Relaxed point defects in Zr3Sn7O20 (P2/c)

Each is one defect in a periodic cell, named by the atoms that it adds and removes. Nearby atoms may have rearranged, and its site needn't be the most stable one. Unless it was free, the lattice is the bulk crystal's, which may come from another functional.

O in place of one Zr atom (O161Sn56Zr23, charge -2), loosely relaxed in r2SCAN:
240
Lattice="0 11.4716 0 0.0404 5.7358 -10.4876 -24.0839 0 0.0497" pbc="T T T"
O -5.907 10.899 -10.232
O -1.288 13.883 -10.181
O -5.866 16.629 -10.222
O -6.115 7.993 -10.112
O -15.462 10.862 -10.057
O -6.102 13.733 -10.101
O -15.46 16.597 -10.059
O -15.684 7.988 -9.991
O -10.908 7.998 -10.049
O -10.724 10.856 -10.04
O -1.16 11.059 -10.049
O -15.693 13.723 -9.986
O -10.907 13.734 -10.049
O -10.722 16.591 -10.04
O -20.553 7.961 -9.872
O -20.307 10.826 -9.892
O -20.516 13.691 -9.923
O -20.27 16.555 -9.903
O -1.132 16.689 -9.804
Sn -4.757 6.706 -9.31
Sn -2.365 9.585 -9.314
Sn -4.775 12.403 -9.298
Sn -14.376 6.692 -9.156
Zr -7.191 9.635 -9.221
Sn -14.38 12.429 -9.154
Sn -2.488 15.237 -9.189
Zr -7.186 15.379 -9.224
Sn -9.634 6.698 -9.143
Zr -16.819 9.62 -9.076
Sn -12.006 9.557 -9.148
Sn -9.634 12.435 -9.143
Zr -24.042 12.585 -9.115
Sn -12.005 15.292 -9.149
Zr -16.826 15.367 -9.078
O -1 6.467 -9.007
Sn -19.261 6.689 -8.999
Sn -21.65 9.549 -9.008
Sn -19.246 12.409 -9.011
Sn -21.58 15.288 -9.027
O -3.744 5.102 -8.382
O -3.467 7.976 -8.433
O -3.714 10.827 -8.405
O -13.28 5.118 -8.254
O -13.098 7.993 -8.251
O -8.32 7.997 -8.312
O -13.282 10.854 -8.253
O -22.886 11.006 -8.275
O -13.1 13.729 -8.252
O -8.314 13.732 -8.32
O -3.522 13.665 -8.343
O -8.544 5.136 -8.236
O -17.893 7.974 -8.191
O -8.546 10.87 -8.238
O -17.897 13.713 -8.2
O -22.784 5.073 -8.123
O -18.129 5.145 -8.075
O -18.103 10.881 -8.083
O -22.696 13.764 -8.079
O -22.88 8.444 -7.819
O -1.225 6.176 -7.577
O -5.891 6.346 -7.595
O -5.896 12.055 -7.583
O -1.287 14.861 -7.557
O -6.109 9.217 -7.492
O -1.398 9.234 -7.536
O -1.034 12.033 -7.471
O -6.125 14.96 -7.488
O -15.468 6.336 -7.438
O -10.735 6.354 -7.422
O -15.7 9.206 -7.361
O -10.917 9.21 -7.426
O -15.465 12.078 -7.431
O -10.735 12.089 -7.421
O -15.704 14.949 -7.366
O -10.918 14.946 -7.427
O -20.334 6.364 -7.272
O -20.448 9.2 -7.303
O -20.307 12.071 -7.28
O -20.451 14.894 -7.303
Sn -4.797 4.782 -6.654
Sn -2.426 7.679 -6.669
Sn -4.765 10.505 -6.662
Zr -23.91 4.666 -6.612
Zr -7.208 7.581 -6.596
Zr -23.915 10.291 -6.64
Zr -7.205 13.309 -6.6
Sn -2.35 13.306 -6.644
Sn -14.388 4.771 -6.535
Sn -9.648 4.778 -6.521
Zr -16.837 7.558 -6.454
Sn -12.018 7.648 -6.526
Sn -14.389 10.507 -6.533
Sn -9.646 10.513 -6.521
Zr -16.835 13.309 -6.46
Sn -12.019 13.383 -6.527
Sn -19.28 4.768 -6.377
Sn -21.665 7.664 -6.413
Sn -19.248 10.496 -6.376
Sn -21.603 13.352 -6.392
O -3.52 3.456 -5.81
O -3.707 6.362 -5.789
O -3.696 12.07 -5.77
O -8.332 3.481 -5.696
O -8.323 9.223 -5.691
O -3.539 9.198 -5.725
O -17.913 3.478 -5.566
O -13.11 3.473 -5.629
O -22.958 6.322 -5.602
O -13.291 6.346 -5.632
O -8.559 6.343 -5.614
O -17.897 9.204 -5.562
O -13.109 9.209 -5.628
O -22.906 12.017 -5.611
O -13.291 12.082 -5.631
O -8.561 12.079 -5.617
O -22.71 3.421 -5.49
O -18.149 6.31 -5.458
O -18.135 12.053 -5.463
O -22.714 9.198 -5.376
O -1.1 5.142 -4.975
O -5.911 5.165 -4.964
O -1.322 7.947 -4.955
O -5.901 10.89 -4.961
O -6.123 8 -4.871
O -1.037 10.801 -4.926
O -6.122 13.731 -4.875
O -1.326 13.684 -4.924
O -15.48 5.124 -4.817
O -10.745 5.119 -4.797
O -10.926 7.997 -4.805
O -15.476 10.856 -4.811
O -10.743 10.852 -4.797
O -10.929 13.732 -4.806
O -20.518 7.98 -4.683
O -15.709 7.977 -4.742
O -20.508 13.723 -4.677
O -15.711 13.722 -4.746
O -20.364 5.091 -4.648
O -20.325 10.827 -4.637
Sn -2.41 3.857 -4.132
Sn -4.763 6.728 -4.051
Zr -7.219 3.901 -3.981
Zr -7.208 9.639 -3.969
Sn -2.342 9.561 -4.027
Sn -4.769 12.439 -4.05
Sn -12.026 3.82 -3.905
Sn -14.395 6.687 -3.911
Sn -9.654 6.699 -3.896
Zr 0.015 6.663 -3.913
Sn -12.027 9.555 -3.904
Zr -24.055 12.4 -3.924
Sn -14.398 12.427 -3.913
Sn -9.658 12.431 -3.9
Zr -16.844 3.892 -3.837
Sn -19.292 6.68 -3.761
Zr -16.832 9.616 -3.833
Sn -19.272 12.421 -3.759
Sn -21.671 3.794 -3.75
Sn -21.63 9.53 -3.726
O -3.541 2.292 -3.165
O -3.726 5.128 -3.195
O -3.694 10.856 -3.167
O -8.339 2.256 -3.077
O -8.333 7.995 -3.068
O -3.515 8.02 -3.128
O -13.121 2.257 -3.007
O -13.302 5.116 -3.008
O -8.57 5.134 -2.994
O -13.119 7.991 -3.007
O -13.301 10.854 -3.008
O -8.563 10.875 -2.99
O -22.725 2.199 -2.914
O -17.913 2.24 -2.95
O -23.037 5.045 -2.935
O -22.71 7.917 -2.892
O -17.931 7.973 -2.943
O -22.998 10.799 -2.933
O -18.164 5.129 -2.846
O -18.137 10.867 -2.844
O -1.355 3.529 -2.468
O -5.911 6.355 -2.357
O -6.153 3.502 -2.252
O -1.317 9.253 -2.277
O -5.892 12.082 -2.338
O -10.937 3.475 -2.183
O -15.493 6.334 -2.196
O -1.133 6.326 -2.215
O -10.759 6.354 -2.178
O -10.935 9.211 -2.182
O -6.126 9.238 -2.241
O -15.488 12.073 -2.193
O -10.757 12.091 -2.177
O -1.115 12.094 -2.224
O -20.509 3.431 -2.07
O -15.725 3.48 -2.118
O -15.717 9.206 -2.118
O -20.373 6.325 -2.035
O -20.54 9.184 -2.019
O -20.333 12.084 -2.038
Sn -2.402 1.996 -1.453
Sn -4.795 4.81 -1.455
Zr -7.224 1.851 -1.36
Sn -2.384 7.689 -1.411
Sn -4.759 10.537 -1.436
Sn -12.039 1.915 -1.283
Sn -14.41 4.773 -1.288
Sn -9.667 4.781 -1.276
Zr -7.219 7.589 -1.348
Sn -12.038 7.65 -1.282
Sn -14.408 10.509 -1.289
Sn -9.667 10.518 -1.276
Zr -16.851 1.835 -1.213
Zr -0.127 4.589 -1.182
Zr -16.854 7.567 -1.212
Sn -21.671 1.901 -1.142
Sn -19.298 4.756 -1.141
Sn -21.696 7.599 -1.143
Sn -19.276 10.509 -1.149
Zr -23.999 10.617 -1.123
O -3.676 0.653 -0.53
O -3.621 3.498 -0.52
O -3.733 6.402 -0.544
O -3.547 9.237 -0.484
O -22.875 0.533 -0.436
O -13.311 0.613 -0.388
O -8.577 0.611 -0.373
O -13.129 3.477 -0.384
O -8.351 3.486 -0.447
O -13.315 6.351 -0.388
O -8.583 6.353 -0.378
O -13.129 9.212 -0.385
O -8.343 9.227 -0.448
O -22.642 3.549 -0.318
O -17.941 3.472 -0.319
O -23.039 6.33 -0.345
O -17.931 9.214 -0.326
O -18.157 0.594 -0.218
O -18.167 6.317 -0.236
O -22.769 9.157 -0.226
O -1.18 2.779 -0.049

O in place of one Zr atom (O161Sn56Zr23, charge -4), loosely relaxed in r2SCAN:
240
Lattice="0 11.4716 0 0.0404 5.7358 -10.4876 -24.0839 0 0.0497" pbc="T T T"
O -1.144 8.428 -10.472
O -5.954 16.672 -10.288
O -5.911 10.909 -10.231
O -1.354 13.739 -10.187
O -1.277 16.575 -10.2
O -6.115 7.995 -10.095
O -15.455 10.866 -10.063
O -6.111 13.733 -10.091
O -15.452 16.599 -10.061
O -15.681 7.997 -10.006
O -10.914 7.998 -10.049
O -10.721 10.857 -10.045
O -1.141 11.008 -10.027
O -20.458 13.717 -9.975
O -15.685 13.73 -10
O -10.91 13.732 -10.05
O -10.73 16.595 -10.044
O -20.526 7.987 -9.897
O -20.302 10.831 -9.894
O -20.241 16.558 -9.909
Sn -4.755 6.68 -9.309
Sn -2.352 9.547 -9.298
Sn -4.733 12.427 -9.301
Sn -14.38 6.701 -9.163
Sn -12.004 9.563 -9.154
Zr -7.171 9.644 -9.227
Sn -14.381 12.436 -9.162
Sn -12.004 15.296 -9.153
Sn -2.386 15.305 -9.235
Zr -7.16 15.382 -9.221
Sn -9.631 6.702 -9.142
Zr -16.833 9.633 -9.09
Sn -9.626 12.437 -9.145
Zr 0.006 12.61 -9.143
Sn -21.572 15.277 -9.062
Zr -16.838 15.379 -9.087
Sn -19.268 6.701 -9.01
Sn -21.658 9.548 -9.013
Sn -19.26 12.418 -9.014
O -3.918 4.96 -8.487
O -3.454 7.932 -8.423
O -3.723 10.812 -8.426
O -3.498 13.694 -8.351
O -13.279 5.124 -8.26
O -13.097 7.998 -8.256
O -8.329 8.002 -8.306
O -13.28 10.86 -8.26
O -22.896 10.985 -8.286
O -13.098 13.733 -8.256
O -8.32 13.729 -8.312
O -22.776 5.03 -8.159
O -8.554 5.127 -8.249
O -17.886 7.985 -8.207
O -8.546 10.871 -8.238
O -22.588 13.684 -8.179
O -17.883 13.72 -8.218
O -18.111 5.166 -8.075
O -18.095 10.895 -8.085
O -22.86 8.435 -7.814
O -1.146 14.718 -7.662
O -5.921 6.338 -7.603
O -5.888 12.057 -7.594
O -1.785 5.72 -7.494
O -0.653 6.763 -7.478
O -6.112 9.222 -7.486
O -1.455 9.312 -7.487
O -1.033 12.004 -7.458
O -6.156 14.958 -7.458
O -15.46 6.352 -7.44
O -10.738 6.351 -7.425
O -15.696 9.218 -7.38
O -10.919 9.216 -7.428
O -15.458 12.09 -7.435
O -10.737 12.089 -7.426
O -10.919 14.949 -7.428
O -15.696 14.96 -7.381
O -20.32 6.388 -7.273
O -20.435 9.209 -7.311
O -20.292 12.101 -7.272
O -20.421 14.906 -7.333
Sn -4.784 4.78 -6.658
Zr -24.034 4.889 -6.701
Sn -2.384 7.648 -6.663
Zr -23.925 10.299 -6.651
Sn -4.734 10.502 -6.671
Sn -2.323 13.327 -6.67
Zr -7.196 7.588 -6.598
Zr -7.187 13.298 -6.605
Sn -14.388 4.779 -6.543
Sn -9.635 4.773 -6.524
Zr -16.846 7.571 -6.464
Sn -12.012 7.651 -6.531
Sn -14.391 10.511 -6.541
Sn -9.64 10.515 -6.521
Zr -16.84 13.321 -6.469
Sn -12.014 13.386 -6.531
Sn -19.289 4.782 -6.387
Sn -21.66 7.679 -6.389
Sn -19.259 10.518 -6.381
Sn -21.637 13.402 -6.415
O -3.471 3.491 -5.825
O -3.766 6.393 -5.786
O -3.694 12.088 -5.788
O -8.343 3.469 -5.678
O -8.332 9.226 -5.683
O -3.546 9.183 -5.718
O -22.735 3.485 -5.564
O -17.901 3.495 -5.581
O -13.107 3.479 -5.636
O -8.567 6.349 -5.627
O -13.287 6.351 -5.637
O -17.886 9.225 -5.579
O -13.106 9.214 -5.635
O -22.901 12.031 -5.645
O -13.289 12.086 -5.637
O -8.564 12.079 -5.614
O -22.869 6.32 -5.508
O -18.136 6.321 -5.46
O -18.122 12.07 -5.465
O -22.701 9.212 -5.383
O -5.926 5.144 -4.968
O -5.9 10.887 -4.982
O -1.049 5.114 -4.867
O -1.342 7.928 -4.911
O -6.15 7.991 -4.854
O -1.038 10.792 -4.935
O -6.116 13.721 -4.872
O -1.345 13.666 -4.917
O -15.472 5.129 -4.822
O -10.745 5.122 -4.805
O -15.702 7.986 -4.758
O -10.928 7.996 -4.806
O -15.47 10.861 -4.816
O -10.748 10.857 -4.802
O -15.704 13.732 -4.757
O -10.932 13.729 -4.803
O -20.487 8.015 -4.684
O -20.515 13.748 -4.703
O -20.336 5.096 -4.646
O -20.307 10.838 -4.637
Sn -2.385 3.829 -4.102
Sn -4.745 12.429 -4.053
Zr -7.204 3.879 -3.973
Sn -4.773 6.712 -4.044
Zr -7.191 9.647 -3.972
Sn -2.335 9.55 -4.032
Sn -12.022 3.825 -3.91
Sn -14.397 6.696 -3.919
Sn -9.645 6.697 -3.899
Zr 0.011 6.665 -3.881
Sn -12.024 9.559 -3.908
Zr -24.038 12.378 -3.939
Sn -14.4 12.435 -3.92
Sn -9.653 12.431 -3.895
Sn -21.724 3.823 -3.808
Zr -16.854 3.906 -3.845
Sn -19.297 6.692 -3.763
Zr -16.84 9.627 -3.838
Sn -19.286 12.448 -3.778
Sn -21.642 9.555 -3.72
O -3.741 5.102 -3.198
O -3.701 10.838 -3.175
O -8.336 2.241 -3.057
O -3.544 2.282 -3.143
O -8.341 7.993 -3.058
O -3.545 8.014 -3.129
O -17.906 2.254 -2.967
O -13.119 2.263 -3.012
O -13.298 5.122 -3.015
O -8.575 5.121 -3.004
O -17.918 7.981 -2.955
O -13.115 7.994 -3.013
O -22.982 10.834 -2.979
O -13.3 10.857 -3.015
O -8.577 10.861 -2.993
O -22.728 2.223 -2.946
O -23.011 5.067 -2.885
O -22.688 7.925 -2.898
O -18.119 10.888 -2.852
O -18.149 5.147 -2.843
O -1.361 3.517 -2.414
O -5.929 6.329 -2.356
O -5.916 12.049 -2.38
O -1.303 9.211 -2.309
O -1.119 12.103 -2.283
O -10.937 3.476 -2.185
O -6.154 3.481 -2.236
O -15.485 6.345 -2.2
O -10.756 6.348 -2.182
O -1.143 6.306 -2.196
O -10.939 9.212 -2.183
O -6.143 9.225 -2.241
O -15.481 12.083 -2.196
O -10.766 12.083 -2.182
O -20.519 3.449 -2.111
O -15.719 3.488 -2.133
O -15.708 9.21 -2.133
O -20.355 6.348 -2.032
O -20.524 9.196 -2.032
O -20.304 12.113 -2.047
Sn -2.376 1.95 -1.421
Sn -4.78 4.786 -1.444
Sn -2.4 7.688 -1.422
Sn -4.752 10.512 -1.436
Zr -7.19 1.816 -1.348
Sn -12.035 1.916 -1.288
Sn -14.41 4.778 -1.296
Sn -9.653 4.772 -1.278
Sn -12.032 7.648 -1.288
Zr -7.206 7.585 -1.347
Sn -14.409 10.511 -1.296
Sn -9.663 10.512 -1.272
Zr -16.858 1.842 -1.226
Sn -21.679 1.919 -1.172
Zr -0.124 4.6 -1.165
Sn -19.32 4.757 -1.154
Zr -16.865 7.567 -1.215
Sn -19.276 10.521 -1.166
Sn -21.713 7.602 -1.143
Zr -24.067 10.644 -1.06
O -3.748 0.665 -0.564
O -3.744 6.375 -0.56
O -3.615 3.474 -0.504
O -3.608 9.174 -0.489
O -22.833 0.544 -0.447
O -13.311 0.617 -0.394
O -8.603 0.624 -0.384
O -13.127 3.481 -0.392
O -8.346 3.479 -0.442
O -8.586 6.35 -0.382
O -13.31 6.352 -0.393
O -13.125 9.213 -0.391
O -8.353 9.22 -0.433
O -22.637 3.548 -0.319
O -17.938 3.481 -0.337
O -23.038 6.332 -0.331
O -17.911 9.228 -0.347
O -18.139 0.6 -0.221
O -18.153 6.311 -0.232
O -22.764 9.149 -0.243

O in place of one Zr atom (O161Sn56Zr23, charge -1, atomic moments summing to 0.9 μB), loosely relaxed in r2SCAN:
240
Lattice="0 11.4716 0 0.0404 5.7358 -10.4876 -24.0839 0 0.0497" pbc="T T T"
O -1.212 8.337 -10.419
O -5.897 10.894 -10.226
O -1.29 13.873 -10.163
O -5.866 16.618 -10.207
O -6.111 7.996 -10.112
O -15.465 10.864 -10.062
O -1.127 10.991 -10.077
O -6.099 13.735 -10.106
O -15.463 16.598 -10.064
O -15.687 7.986 -9.991
O -10.908 8 -10.049
O -10.728 10.856 -10.037
O -15.696 13.722 -9.986
O -10.908 13.735 -10.049
O -10.723 16.59 -10.037
O -20.554 7.961 -9.878
O -20.318 10.83 -9.901
O -20.517 13.694 -9.92
O -20.286 16.563 -9.911
O -1.173 16.781 -9.829
Sn -4.777 6.7 -9.302
Sn -2.395 9.594 -9.312
Sn -4.788 12.407 -9.294
Sn -14.377 6.689 -9.158
Zr -7.202 9.636 -9.217
Sn -14.381 12.428 -9.155
Sn -2.502 15.218 -9.181
Zr -7.202 15.375 -9.217
Sn -9.64 6.699 -9.141
Zr -16.81 9.616 -9.08
Sn -12.011 9.555 -9.146
Sn -9.642 12.434 -9.139
Zr -24.035 12.566 -9.11
Sn -12.009 15.291 -9.147
Zr -16.82 15.365 -9.081
O -0.781 6.409 -8.994
Sn -19.256 6.689 -9.004
Sn -21.645 9.544 -9.01
Sn -19.237 12.407 -9.017
Sn -21.578 15.286 -9.024
O -3.726 5.109 -8.371
O -3.469 7.966 -8.431
O -3.718 10.836 -8.392
O -13.282 5.117 -8.254
O -13.103 7.992 -8.25
O -8.316 7.996 -8.313
O -13.285 10.853 -8.254
O -22.892 10.994 -8.272
O -13.104 13.729 -8.251
O -8.316 13.732 -8.318
O -3.531 13.663 -8.328
O -8.543 5.141 -8.228
O -17.899 7.973 -8.19
O -8.549 10.871 -8.232
O -17.903 13.712 -8.2
O -22.822 5.048 -8.117
O -18.135 5.14 -8.085
O -18.105 10.877 -8.094
O -22.705 13.757 -8.078
O -22.881 8.418 -7.843
O -1.217 6.205 -7.678
O -5.882 6.347 -7.58
O -5.903 12.063 -7.578
O -1.304 14.891 -7.551
O -6.108 9.218 -7.491
O -1.407 9.245 -7.541
O -1.046 12.044 -7.477
O -6.121 14.962 -7.488
O -15.472 6.33 -7.444
O -10.735 6.356 -7.418
O -15.702 9.204 -7.361
O -10.918 9.208 -7.425
O -15.469 12.072 -7.436
O -10.738 12.089 -7.418
O -15.706 14.947 -7.366
O -10.918 14.945 -7.426
O -20.345 6.349 -7.287
O -20.457 9.203 -7.303
O -20.307 12.06 -7.293
O -20.464 14.895 -7.299
Sn -2.468 7.736 -6.655
Sn -4.792 10.523 -6.654
Zr -23.898 4.621 -6.57
Sn -4.796 4.778 -6.647
Zr -7.217 7.58 -6.591
Zr -23.919 10.286 -6.63
Zr -7.219 13.317 -6.59
Sn -2.358 13.313 -6.631
Sn -14.389 4.77 -6.536
Sn -9.655 4.78 -6.518
Zr -16.83 7.556 -6.458
Sn -12.023 7.648 -6.525
Sn -14.39 10.505 -6.534
Sn -9.653 10.513 -6.517
Zr -16.829 13.307 -6.464
Sn -12.024 13.384 -6.526
Sn -19.269 4.765 -6.385
Sn -21.658 7.656 -6.429
Sn -19.234 10.492 -6.386
Sn -21.587 13.336 -6.399
O -3.512 3.465 -5.788
O -3.685 6.367 -5.789
O -3.698 12.075 -5.757
O -8.329 3.487 -5.694
O -8.324 9.223 -5.692
O -3.555 9.229 -5.709
O -17.917 3.474 -5.567
O -13.114 3.472 -5.628
O -22.976 6.321 -5.63
O -13.294 6.345 -5.633
O -8.556 6.339 -5.605
O -17.9 9.2 -5.562
O -13.112 9.208 -5.627
O -22.906 12.012 -5.622
O -13.293 12.08 -5.632
O -8.563 12.079 -5.612
O -22.708 3.396 -5.477
O -18.152 6.309 -5.468
O -18.136 12.051 -5.472
O -22.723 9.181 -5.382
O -1.096 5.144 -4.961
O -5.893 5.168 -4.953
O -1.329 7.968 -4.971
O -6.118 8.003 -4.871
O -1.035 10.814 -4.918
O -5.91 10.898 -4.949
O -6.121 13.74 -4.872
O -1.309 13.713 -4.923
O -15.484 5.126 -4.822
O -10.746 5.119 -4.793
O -10.927 7.999 -4.805
O -15.48 10.858 -4.816
O -10.744 10.853 -4.792
O -10.93 13.734 -4.806
O -20.368 5.094 -4.663
O -20.522 7.965 -4.693
O -15.711 7.977 -4.743
O -20.324 10.829 -4.654
O -20.507 13.713 -4.677
O -15.713 13.721 -4.746
Sn -2.402 3.864 -4.1
Zr -7.223 3.911 -3.975
Sn -4.763 6.735 -4.046
Zr -7.221 9.638 -3.966
Sn -2.35 9.586 -4.014
Sn -4.785 12.445 -4.042
Sn -12.03 3.818 -3.904
Zr -24.063 6.703 -3.885
Sn -14.397 6.685 -3.912
Sn -9.662 6.699 -3.893
Sn -12.03 9.554 -3.903
Zr -24.046 12.425 -3.944
Sn -14.399 12.426 -3.914
Sn -9.663 12.434 -3.896
Zr -16.838 3.888 -3.84
Sn -19.28 6.676 -3.766
Zr -16.825 9.614 -3.837
Sn -19.259 12.415 -3.764
Sn -21.643 3.792 -3.75
Sn -21.604 9.522 -3.749
O -3.535 2.292 -3.165
O -3.708 5.144 -3.179
O -8.338 2.263 -3.078
O -8.335 7.996 -3.069
O -3.508 8.027 -3.126
O -3.694 10.871 -3.149
O -13.125 2.257 -3.007
O -23.014 5.069 -2.966
O -13.305 5.115 -3.009
O -8.567 5.142 -2.983
O -13.124 7.991 -3.007
O -22.964 10.812 -2.958
O -13.303 10.853 -3.009
O -8.562 10.881 -2.984
O -22.726 2.213 -2.908
O -17.917 2.238 -2.95
O -18.17 5.123 -2.853
O -22.71 7.936 -2.889
O -17.933 7.971 -2.945
O -18.142 10.861 -2.85
O -1.353 3.522 -2.397
O -6.146 3.507 -2.252
O -5.9 6.361 -2.349
O -1.311 9.253 -2.278
O -5.891 12.089 -2.325
O -10.938 3.475 -2.182
O -15.498 6.329 -2.2
O -1.114 6.346 -2.232
O -10.76 6.355 -2.174
O -10.936 9.21 -2.181
O -6.127 9.236 -2.242
O -15.492 12.068 -2.198
O -10.757 12.092 -2.174
O -1.106 12.091 -2.242
O -20.512 3.434 -2.062
O -15.727 3.477 -2.119
O -15.72 9.204 -2.118
O -20.375 6.323 -2.045
O -20.535 9.189 -2.028
O -20.34 12.079 -2.046
Sn -2.425 1.955 -1.46
Zr -7.236 1.856 -1.357
Sn -4.796 4.814 -1.45
Sn -2.38 7.688 -1.411
Sn -4.778 10.531 -1.429
Sn -12.043 1.916 -1.282
Sn -14.412 4.772 -1.289
Sn -9.675 4.782 -1.272
Zr -7.231 7.586 -1.346
Sn -12.044 7.651 -1.28
Sn -14.409 10.508 -1.291
Sn -9.672 10.518 -1.274
Zr -16.846 1.834 -1.216
Zr -0.057 4.639 -1.236
Zr -16.848 7.568 -1.216
Zr -23.95 10.604 -1.194
Sn -21.662 1.897 -1.142
Sn -19.289 4.757 -1.141
Sn -21.674 7.61 -1.148
Sn -19.268 10.51 -1.149
O -3.684 0.638 -0.518
O -3.596 3.502 -0.529
O -3.716 6.401 -0.529
O -3.525 9.254 -0.483
O -22.9 0.542 -0.434
O -13.314 0.611 -0.389
O -8.575 0.608 -0.367
O -13.133 3.475 -0.384
O -8.351 3.487 -0.446
O -23.026 6.342 -0.354
O -13.319 6.349 -0.389
O -8.582 6.348 -0.369
O -13.133 9.21 -0.383
O -8.344 9.225 -0.45
O -22.668 3.536 -0.314
O -17.943 3.471 -0.32
O -17.935 9.211 -0.326
O -18.164 0.596 -0.224
O -18.172 6.32 -0.243
O -22.763 9.169 -0.229
